Relaxed structures: I4/mcm CoSn2(110) on F-43m BN(110)

3 cells of CoSn2(110) on 8 of BN(110), with [1-1-1] along [1-10]; the film is strained by +4.9% and −2.7% in the plane and −0.4% along its normal. The learned potential PET-MAD placed the film on the substrate, for up to three pairs of terminations. DFT then relaxed up to 6 Å on each side of the interface, with the rest of the substrate held and the rest of the film rigid, and the same atoms of each slab alone.

The interface (88 B, 18 Co, 88 N and 36 Sn atoms), relaxed in r2SCAN+rVV10:
230
Lattice="-5.1061 0 0 -2.5531 -14.4423 0 0 0 40.96" pbc="T T F"
N -6.383 -11.678 6.733
N -3.83 -11.678 6.733
N -6.383 -8.067 6.733
N -3.83 -8.067 6.733
N -3.83 -4.457 6.733
N -1.277 -4.457 6.733
N -3.83 -0.846 6.733
N -1.277 -0.846 6.733
B -5.107 -11.021 6.953
B -2.554 -11.021 6.953
B -5.107 -7.411 6.953
B -2.554 -7.411 6.953
B -5.107 -3.8 6.953
B -2.554 -3.8 6.953
B -5.107 -0.19 6.953
B -2.554 -0.19 6.953
N -5.106 -13.519 7.974
N -2.553 -13.519 7.974
B -6.383 -12.641 7.956
B -3.83 -12.641 7.956
N -5.106 -9.908 7.974
N -2.553 -9.908 7.974
B -6.383 -9.031 7.956
B -3.83 -9.031 7.956
N -5.106 -6.298 7.974
N -2.553 -6.298 7.974
B -3.83 -5.42 7.956
B -1.277 -5.42 7.956
N -5.106 -2.687 7.974
N -2.553 -2.687 7.974
B -3.83 -1.809 7.956
B -1.277 -1.809 7.956
N -6.383 -11.736 9.281
N -3.83 -11.736 9.281
B -5.106 -10.836 9.297
B -2.553 -10.836 9.297
N -6.383 -8.125 9.281
N -3.83 -8.125 9.281
B -5.106 -7.225 9.297
B -2.553 -7.225 9.297
N -3.83 -4.515 9.281
N -1.277 -4.515 9.281
B -5.106 -3.614 9.297
B -2.553 -3.614 9.297
N -3.83 -0.904 9.281
N -1.277 -0.904 9.281
B -5.106 -0.004 9.297
B -2.553 -0.004 9.297
N -5.106 -13.54 10.55
N -2.553 -13.54 10.55
B -6.383 -12.637 10.55
B -3.83 -12.637 10.55
N -5.106 -9.929 10.55
N -2.553 -9.929 10.55
B -6.383 -9.026 10.55
B -3.83 -9.026 10.55
N -5.106 -6.319 10.55
N -2.553 -6.319 10.55
B -3.83 -5.416 10.55
B -1.276 -5.416 10.55
N -5.106 -2.708 10.55
N -2.553 -2.708 10.55
B -3.83 -1.805 10.55
B -1.277 -1.805 10.55
N -6.383 -11.734 11.826
N -3.83 -11.734 11.826
B -5.106 -10.832 11.826
B -2.553 -10.832 11.826
N -6.383 -8.124 11.826
N -3.83 -8.124 11.826
B -5.106 -7.221 11.826
B -2.553 -7.221 11.826
N -3.83 -4.513 11.826
N -1.277 -4.513 11.826
B -5.106 -3.611 11.826
B -2.553 -3.611 11.826
N -3.83 -0.903 11.826
N -1.276 -0.903 11.826
B -2.553 0 11.826
B 0 0 11.826
N -5.106 -13.54 13.103
N -2.553 -13.54 13.103
B -6.383 -12.637 13.103
B -3.83 -12.637 13.103
N -5.106 -9.929 13.103
N -2.553 -9.929 13.103
B -6.383 -9.026 13.103
B -3.83 -9.026 13.103
N -5.106 -6.319 13.103
N -2.553 -6.319 13.103
B -3.83 -5.416 13.103
B -1.276 -5.416 13.103
N -5.106 -2.708 13.103
N -2.553 -2.708 13.103
B -3.83 -1.805 13.103
B -1.277 -1.805 13.103
N -6.383 -11.734 14.379
N -3.83 -11.734 14.379
B -5.106 -10.832 14.379
B -2.553 -10.832 14.379
N -6.383 -8.124 14.379
N -3.83 -8.124 14.379
B -5.106 -7.221 14.379
B -2.553 -7.221 14.379
N -3.83 -4.513 14.379
N -1.277 -4.513 14.379
B -5.106 -3.611 14.379
B -2.553 -3.611 14.379
N -3.83 -0.903 14.379
N -1.276 -0.903 14.379
B -2.553 0 14.379
B 0 0 14.379
N -5.106 -13.54 15.656
N -2.553 -13.54 15.656
B -6.383 -12.637 15.656
B -3.83 -12.637 15.656
N -5.106 -9.929 15.656
N -2.553 -9.929 15.656
B -6.383 -9.026 15.656
B -3.83 -9.026 15.656
N -5.106 -6.319 15.656
N -2.553 -6.319 15.656
B -3.83 -5.416 15.656
B -1.276 -5.416 15.656
N -5.106 -2.708 15.656
N -2.553 -2.708 15.656
B -3.83 -1.805 15.656
B -1.277 -1.805 15.656
N -6.38 -11.737 16.917
N -3.826 -11.737 16.925
B -5.104 -10.836 16.925
B -2.551 -10.837 16.918
N -6.384 -8.126 16.927
N -3.83 -8.125 16.927
B -5.106 -7.22 16.938
B -2.556 -7.229 16.915
N -3.827 -4.515 16.929
N -1.276 -4.513 16.934
B -5.102 -3.626 16.914
B -2.551 -3.615 16.94
N -3.826 -0.905 16.926
N -1.271 -0.908 16.923
B -5.104 -0.01 16.907
B -2.545 -0.01 16.902
N -5.096 -13.519 18.208
N -2.542 -13.529 18.215
B -6.375 -12.635 18.233
B -3.817 -12.639 18.237
N -5.105 -9.917 18.23
N -2.549 -9.926 18.217
B -6.381 -9.045 18.22
N -5.115 -6.315 18.217
N -2.555 -6.306 18.238
N -5.101 -2.692 18.245
N -2.546 -2.69 18.231
B -3.816 -1.823 18.229
B -1.275 -1.822 18.238
B -3.831 -9.032 18.255
B -3.838 -5.425 18.255
B -1.275 -5.423 18.254
B -2.588 -7.418 19.249
B -2.533 -0.142 19.232
B -5.109 -10.978 19.342
B -2.528 -10.998 19.311
B -5.098 -3.814 19.27
B -5.099 -0.157 19.255
N -6.374 -11.722 19.45
N -3.812 -11.7 19.463
N -6.413 -8.117 19.46
N -3.824 -8.092 19.478
B -5.102 -7.285 19.465
N -3.838 -4.481 19.474
N -1.263 -4.479 19.507
B -2.561 -3.672 19.498
N -3.808 -0.826 19.489
N -1.268 -0.821 19.468
Sn -5.419 -6.08 21.402
Sn -2.877 -2.215 21.432
Sn -6.698 -9.176 21.519
Sn -4.363 -10.95 21.869
Sn -0.151 -0.394 22.734
Sn -2.899 -5.264 22.917
Co -1.55 -7.509 23.395
Co -2.648 -0.628 23.404
Co -2.701 -10.143 23.538
Co -3.871 -12.647 23.598
Co -5.425 -5.1 23.611
Co -4.007 -2.902 23.581
Sn -6.405 -12.371 23.834
Sn -4.13 -7.996 23.908
Sn -1.415 -2.844 24.164
Sn -4.02 -10.957 25.608
Sn -6.521 -9.281 25.574
Sn -3.986 -1.279 25.641
Sn -3.972 -14.129 25.668
Sn -1.49 -6.146 25.663
Sn -4.005 -4.496 25.721
Sn -6.555 -12.527 27.088
Sn -4.002 -7.712 27.088
Sn -1.449 -2.898 27.088
Co -4.003 -12.524 27.801
Co -2.725 -10.116 27.844
Co -1.45 -7.71 27.801
Co -5.279 -5.302 27.844
Co -4.003 -2.895 27.801
Co -2.725 -0.488 27.844
Sn -5.279 -10.119 28.555
Sn -2.725 -5.305 28.555
Sn -0.172 -0.491 28.555
Sn -5.312 -13.319 29.98
Sn -2.679 -11.716 30.005
Sn -2.759 -8.505 29.98
Sn -5.232 -6.902 30.005
Sn -5.312 -3.691 29.98
Sn -2.679 -2.087 30.005
Sn -5.332 -10.141 31.757
Sn -2.779 -5.327 31.757
Sn -0.226 -0.513 31.757
Co -3.969 -12.535 32.044
Co -2.767 -10.108 32.009
Co -1.416 -7.721 32.044
Co -5.32 -5.293 32.009
Co -3.969 -2.907 32.044
Co -2.767 -0.479 32.009
Sn -6.015 -12.942 33.448
Sn -3.462 -8.128 33.448
Sn -0.909 -3.314 33.448
Sn -3.231 -11.365 34.267
Sn -5.784 -6.551 34.267
Sn -3.231 -1.737 34.267

The strained slab of I4/mcm CoSn2(110) alone (18 Co and 36 Sn atoms), relaxed in r2SCAN+rVV10:
54
Lattice="-5.1061 0 0 -2.5531 -14.4423 0 0 0 26.88" pbc="T T F"
Sn -5.48 -6.472 6.883
Sn -3.582 -11.104 7.109
Sn -3.497 -1.57 7.148
Sn -3.249 -14.252 7.594
Sn -5.958 -9.443 7.575
Sn -2.653 -5.231 8.242
Co -2.604 -10.069 9.237
Co -1.381 -7.544 9.194
Co -5.083 -5.248 9.192
Co -3.649 -3.014 9.22
Co -2.499 -0.446 9.218
Co -3.804 -12.493 9.282
Sn -1.078 -2.727 9.416
Sn -6.332 -12.437 9.453
Sn -3.917 -7.794 9.578
Sn -6.349 -9.251 11.247
Sn -3.818 -1.312 11.23
Sn -3.75 -14.113 11.286
Sn -3.873 -10.9 11.283
Sn -1.282 -6.065 11.29
Sn -3.786 -4.488 11.328
Sn -6.373 -12.498 12.728
Sn -3.82 -7.684 12.728
Sn -1.267 -2.87 12.728
Co -3.821 -12.495 13.441
Co -6.374 -7.681 13.441
Co -3.821 -2.867 13.441
Co -2.544 -10.088 13.483
Co -5.097 -5.274 13.483
Co -2.544 -0.46 13.483
Sn -5.097 -10.091 14.194
Sn -2.544 -5.277 14.194
Sn -5.097 -0.463 14.194
Sn -5.13 -13.291 15.619
Sn -2.497 -11.687 15.645
Sn -2.577 -8.477 15.619
Sn -5.05 -6.873 15.645
Sn -5.13 -3.662 15.619
Sn -2.497 -2.059 15.645
Sn -5.15 -10.113 17.396
Sn -2.598 -5.298 17.396
Sn -5.151 -0.484 17.396
Co -2.586 -10.079 17.648
Co -5.138 -5.265 17.648
Co -2.586 -0.451 17.648
Co -3.787 -12.507 17.683
Co -6.34 -7.693 17.683
Co -3.787 -2.878 17.683
Sn -5.834 -12.914 19.088
Sn -3.281 -8.1 19.088
Sn -0.728 -3.286 19.088
Sn -3.049 -11.337 19.907
Sn -5.602 -6.523 19.907
Sn -3.049 -1.709 19.907

The interface (88 B, 18 Co, 88 N and 36 Sn atoms), relaxed in r2SCAN+rVV10:
230
Lattice="-5.1061 0 0 -2.5531 -14.4423 0 0 0 40.32" pbc="T T F"
N -6.383 -11.678 6.743
N -3.83 -11.678 6.743
N -6.383 -8.067 6.743
N -3.83 -8.067 6.743
N -3.83 -4.457 6.743
N -1.277 -4.457 6.743
N -3.83 -0.846 6.743
N -1.277 -0.846 6.743
B -5.107 -11.021 6.962
B -2.554 -11.021 6.962
B -5.107 -7.411 6.962
B -2.554 -7.411 6.962
B -5.107 -3.8 6.962
B -2.554 -3.8 6.962
B -5.107 -0.19 6.962
B -2.554 -0.19 6.962
N -5.106 -13.519 7.984
N -2.553 -13.519 7.984
B -6.383 -12.641 7.966
B -3.83 -12.641 7.966
N -5.106 -9.908 7.984
N -2.553 -9.908 7.984
B -6.383 -9.031 7.966
B -3.83 -9.031 7.966
N -5.106 -6.298 7.984
N -2.553 -6.298 7.984
B -3.83 -5.42 7.966
B -1.277 -5.42 7.966
N -5.106 -2.687 7.984
N -2.553 -2.687 7.984
B -3.83 -1.809 7.966
B -1.277 -1.809 7.966
N -6.383 -11.736 9.291
N -3.83 -11.736 9.291
B -5.106 -10.836 9.307
B -2.553 -10.836 9.307
N -6.383 -8.125 9.291
N -3.83 -8.125 9.291
B -5.106 -7.225 9.307
B -2.553 -7.225 9.307
N -3.83 -4.515 9.291
N -1.277 -4.515 9.291
B -5.106 -3.614 9.307
B -2.553 -3.614 9.307
N -3.83 -0.904 9.291
N -1.277 -0.904 9.291
B -5.106 -0.004 9.307
B -2.553 -0.004 9.307
N -5.106 -13.54 10.559
N -2.553 -13.54 10.559
B -6.383 -12.637 10.559
B -3.83 -12.637 10.559
N -5.106 -9.929 10.559
N -2.553 -9.929 10.559
B -6.383 -9.026 10.559
B -3.83 -9.026 10.559
N -5.106 -6.319 10.559
N -2.553 -6.319 10.559
B -3.83 -5.416 10.559
B -1.276 -5.416 10.559
N -5.106 -2.708 10.559
N -2.553 -2.708 10.559
B -3.83 -1.805 10.559
B -1.277 -1.805 10.559
N -6.383 -11.734 11.836
N -3.83 -11.734 11.836
B -5.106 -10.832 11.836
B -2.553 -10.832 11.836
N -6.383 -8.124 11.836
N -3.83 -8.124 11.836
B -5.106 -7.221 11.836
B -2.553 -7.221 11.836
N -3.83 -4.513 11.836
N -1.277 -4.513 11.836
B -5.106 -3.611 11.836
B -2.553 -3.611 11.836
N -3.83 -0.903 11.836
N -1.276 -0.903 11.836
B -2.553 0 11.836
B 0 0 11.836
N -5.106 -13.54 13.112
N -2.553 -13.54 13.112
B -6.383 -12.637 13.112
B -3.83 -12.637 13.112
N -5.106 -9.929 13.112
N -2.553 -9.929 13.112
B -6.383 -9.026 13.112
B -3.83 -9.026 13.112
N -5.106 -6.319 13.112
N -2.553 -6.319 13.112
B -3.83 -5.416 13.112
B -1.276 -5.416 13.112
N -5.106 -2.708 13.112
N -2.553 -2.708 13.112
B -3.83 -1.805 13.112
B -1.277 -1.805 13.112
N -6.383 -11.734 14.389
N -3.83 -11.734 14.389
B -5.106 -10.832 14.389
B -2.553 -10.832 14.389
N -6.383 -8.124 14.389
N -3.83 -8.124 14.389
B -5.106 -7.221 14.389
B -2.553 -7.221 14.389
N -3.83 -4.513 14.389
N -1.277 -4.513 14.389
B -5.106 -3.611 14.389
B -2.553 -3.611 14.389
N -3.83 -0.903 14.389
N -1.276 -0.903 14.389
B -2.553 0 14.389
B 0 0 14.389
N -5.106 -13.54 15.665
N -2.553 -13.54 15.665
B -6.383 -12.637 15.665
B -3.83 -12.637 15.665
N -5.106 -9.929 15.665
N -2.553 -9.929 15.665
B -6.383 -9.026 15.665
B -3.83 -9.026 15.665
N -5.106 -6.319 15.665
N -2.553 -6.319 15.665
B -3.83 -5.416 15.665
B -1.276 -5.416 15.665
N -5.106 -2.708 15.665
N -2.553 -2.708 15.665
B -3.83 -1.805 15.665
B -1.277 -1.805 15.665
N -6.387 -11.737 16.937
N -3.835 -11.739 16.938
B -5.109 -10.841 16.93
B -2.558 -10.843 16.927
N -6.381 -8.13 16.937
N -3.826 -8.127 16.941
B -5.106 -7.229 16.924
B -2.548 -7.229 16.923
N -3.835 -4.523 16.935
N -1.281 -4.519 16.934
B -5.109 -3.618 16.922
B -2.559 -3.62 16.92
N -3.828 -0.909 16.933
N -1.277 -0.908 16.934
B -5.106 -0.01 16.931
B -2.553 -0.01 16.931
N -5.111 -6.3 18.245
N -2.557 -6.301 18.243
N -5.108 -2.695 18.232
N -2.556 -2.697 18.23
N -5.111 -13.528 18.251
N -2.556 -13.528 18.255
B -6.385 -12.652 18.271
B -3.834 -12.654 18.278
N -5.104 -9.905 18.252
N -2.551 -9.909 18.25
B -6.382 -9.033 18.273
B -3.826 -9.035 18.265
B -3.834 -5.422 18.266
B -1.282 -5.423 18.258
B -3.831 -1.816 18.261
B -1.28 -1.814 18.266
B -5.105 -11.009 19.292
B -2.557 -11.014 19.286
B -5.113 -7.392 19.28
B -2.544 -7.389 19.282
B -5.102 -3.78 19.273
B -2.565 -3.781 19.272
B -5.11 -0.196 19.3
B -2.556 -0.182 19.317
N -6.385 -11.677 19.483
N -3.831 -11.677 19.481
N -6.381 -8.059 19.487
N -3.829 -8.056 19.497
N -3.833 -4.457 19.475
N -1.28 -4.451 19.478
N -3.834 -0.874 19.471
N -1.279 -0.869 19.483
Sn -6.12 -13.42 22.096
Sn -3.695 -8.83 22.197
Sn -1.218 -4.03 22.311
Co -3.635 -13.598 23.053
Co -4.964 -11.144 23.139
Co -6.265 -8.83 23.085
Co -2.437 -6.411 23.143
Co -3.743 -3.983 23.096
Co -5.053 -1.649 23.146
Sn -2.499 -1.524 23.341
Sn -2.417 -11.214 23.449
Sn -4.984 -6.432 23.373
Sn -7.506 -14.44 25.14
Sn -4.972 -12.8 25.152
Sn -4.979 -9.611 25.197
Sn -2.44 -7.985 25.181
Sn -2.456 -4.817 25.189
Sn -5.012 -3.167 25.197
Sn -2.43 -11.219 26.539
Sn -4.994 -6.402 26.528
Sn -2.439 -1.558 26.515
Co -4.99 -11.207 27.333
Co -2.437 -6.393 27.333
Co -4.99 -1.579 27.333
Co -3.713 -13.615 27.376
Co -6.266 -8.801 27.376
Co -3.713 -3.987 27.376
Sn -6.266 -13.612 28.087
Sn -3.713 -8.798 28.087
Sn -1.16 -3.984 28.087
Sn -3.691 -12.013 29.555
Sn -6.284 -10.399 29.554
Sn -6.244 -7.199 29.555
Sn -3.731 -5.585 29.554
Sn -3.691 -2.385 29.555
Sn -1.178 -0.771 29.554
Sn -6.267 -13.611 31.066
Sn -3.714 -8.797 31.066
Sn -1.161 -3.983 31.066
Co -3.714 -13.615 31.674
Co -4.986 -11.205 31.696
Co -6.267 -8.801 31.674
Co -2.433 -6.391 31.696
Co -3.714 -3.986 31.674
Co -4.986 -1.577 31.696
Sn -2.435 -11.203 32.574
Sn -4.988 -6.388 32.574
Sn -2.435 -1.574 32.574
Sn -4.962 -12.755 33.967
Sn -5.011 -9.655 33.972
Sn -2.409 -7.941 33.967
Sn -2.458 -4.841 33.972
Sn -4.962 -3.126 33.967
Sn -5.011 -0.027 33.972

The strained slab of I4/mcm CoSn2(110) alone (18 Co and 36 Sn atoms), relaxed in r2SCAN+rVV10:
54
Lattice="-5.1061 0 0 -2.5531 -14.4423 0 0 0 25.6" pbc="T T F"
Sn -6.412 -13.568 6.875
Sn -3.859 -8.753 6.875
Sn -1.306 -3.939 6.875
Co -3.859 -13.57 7.808
Co -5.138 -11.163 7.85
Co -6.413 -8.756 7.808
Co -2.585 -6.349 7.85
Co -3.859 -3.942 7.808
Co -5.138 -1.535 7.85
Sn -2.585 -11.162 8.111
Sn -5.138 -6.348 8.111
Sn -2.585 -1.534 8.111
Sn -2.57 -14.388 9.881
Sn -5.15 -12.751 9.881
Sn -5.123 -9.574 9.881
Sn -2.597 -7.936 9.881
Sn -2.57 -4.76 9.881
Sn -5.15 -3.123 9.881
Sn -2.585 -11.161 11.233
Sn -5.138 -6.347 11.233
Sn -2.585 -1.533 11.233
Co -5.138 -11.162 12.041
Co -2.585 -6.348 12.041
Co -5.138 -1.534 12.041
Co -3.86 -13.57 12.083
Co -6.413 -8.756 12.083
Co -3.86 -3.942 12.083
Sn -6.413 -13.567 12.794
Sn -3.861 -8.753 12.794
Sn -1.307 -3.939 12.794
Sn -3.839 -11.968 14.262
Sn -6.432 -10.355 14.261
Sn -1.285 -7.154 14.262
Sn -3.879 -5.54 14.261
Sn -3.839 -2.34 14.262
Sn -1.325 -0.726 14.261
Sn -6.415 -13.566 15.773
Sn -3.862 -8.752 15.773
Sn -1.309 -3.938 15.773
Co -3.861 -13.57 16.381
Co -5.134 -11.16 16.403
Co -6.415 -8.756 16.381
Co -2.581 -6.346 16.403
Co -3.861 -3.942 16.381
Co -5.134 -1.532 16.403
Sn -2.583 -11.158 17.281
Sn -5.136 -6.344 17.281
Sn -2.583 -1.529 17.281
Sn -2.606 -14.424 18.679
Sn -5.11 -12.71 18.674
Sn -5.159 -9.61 18.679
Sn -2.557 -7.896 18.674
Sn -2.606 -4.796 18.679
Sn -5.11 -3.082 18.674

The strained slab of I4/mcm CoSn2(110) alone (18 Co and 36 Sn atoms), relaxed in r2SCAN+rVV10:
54
Lattice="-5.1061 0 0 -2.5531 -14.4423 0 0 0 25.6" pbc="T T F"
Sn -5.133 -12.449 6.882
Sn -2.55 -10.754 6.882
Sn -2.58 -7.635 6.882
Sn -5.103 -5.94 6.882
Sn -5.133 -2.821 6.882
Sn -2.55 -1.126 6.882
Sn -2.564 -14.009 8.335
Sn -5.117 -9.195 8.335
Sn -2.564 -4.381 8.335
Co -5.117 -14.009 9.188
Co -6.395 -11.602 9.162
Co -2.564 -9.194 9.188
Co -3.841 -6.788 9.162
Co -5.117 -4.38 9.188
Co -1.288 -1.974 9.162
Sn -3.841 -11.602 9.766
Sn -1.288 -6.788 9.766
Sn -3.841 -1.974 9.766
Sn -6.417 -13.194 11.33
Sn -6.372 -10.01 11.33
Sn -3.863 -8.379 11.33
Sn -3.819 -5.196 11.33
Sn -1.31 -3.565 11.33
Sn -1.266 -0.382 11.33
Sn -3.841 -11.6 12.797
Sn -1.288 -6.786 12.797
Sn -3.841 -1.972 12.797
Co -6.395 -11.603 13.51
Co -3.842 -6.789 13.51
Co -1.289 -1.975 13.51
Co -5.118 -14.011 13.553
Co -2.565 -9.196 13.553
Co -5.118 -4.382 13.553
Sn -2.564 -14.007 14.333
Sn -5.117 -9.193 14.333
Sn -2.564 -4.379 14.333
Sn -5.104 -12.418 15.691
Sn -2.574 -10.787 15.693
Sn -2.551 -7.604 15.691
Sn -5.127 -5.972 15.693
Sn -5.104 -2.79 15.691
Sn -2.574 -1.158 15.693
Sn -2.566 -14.012 17.429
Sn -5.119 -9.198 17.429
Sn -2.566 -4.384 17.429
Co -5.117 -14.008 17.703
Co -2.564 -9.194 17.703
Co -5.117 -4.38 17.703
Co -6.392 -11.606 17.765
Co -3.839 -6.792 17.765
Co -1.286 -1.978 17.765
Sn -3.841 -11.603 18.672
Sn -1.288 -6.789 18.672
Sn -3.841 -1.974 18.672
